Relaxed point defects in SnIr4B4 (P42/n)

Each is one defect in a periodic cell, named by the atoms that it adds and removes. Nearby atoms may have rearranged, and its site needn't be the most stable one. Unless it was free, the lattice is the bulk crystal's, which may come from another functional.

One interstitial H atom (B16HIr16Sn4), relaxed in r2SCAN with the lattice free:
37
Lattice="-0.0136 0.0138 -7.8437 -7.6585 -0.0311 19.5958 0.0305 7.6864 19.5958" pbc="T T T"
B -0.205 0.658 -4.456
Ir -1.118 0.629 -2.456
B -0.178 0.706 -0.558
B -3.072 0.201 1.383
Ir -1.057 0.655 1.435
Ir -3.108 1.116 3.38
Ir -0.53 2.672 3.423
B -3.188 0.384 5.342
B -0.637 3.55 5.341
Ir -3.214 1.18 7.355
Ir -0.626 2.718 7.357
Ir -2.65 3.22 9.286
B -0.633 3.637 9.295
B -3.536 3.115 11.217
H -0.76 5.441 11.649
Sn -5.73 2.012 12.603
Ir -2.655 3.168 13.208
Sn -1.91 5.751 14.372
B -3.572 3.181 15.138
B -4.078 4.526 16.194
Sn -5.721 1.875 16.612
Sn -2.252 5.86 18.025
Ir -4.944 4.377 18.122
Ir -4.368 6.528 20.033
B -3.951 4.519 20.094
Ir -4.886 4.517 22.024
B -6.889 4.036 22.079
Ir -6.998 4.963 24.005
Ir -4.394 6.571 24.013
B -6.96 4.043 26.005
B -4.56 7.568 25.998
Ir -6.949 4.936 27.938
Ir -6.429 7.07 29.847
B -4.413 7.431 29.892
B -7.283 7.027 31.843
Ir -6.495 6.954 33.818
B -7.421 6.918 35.799
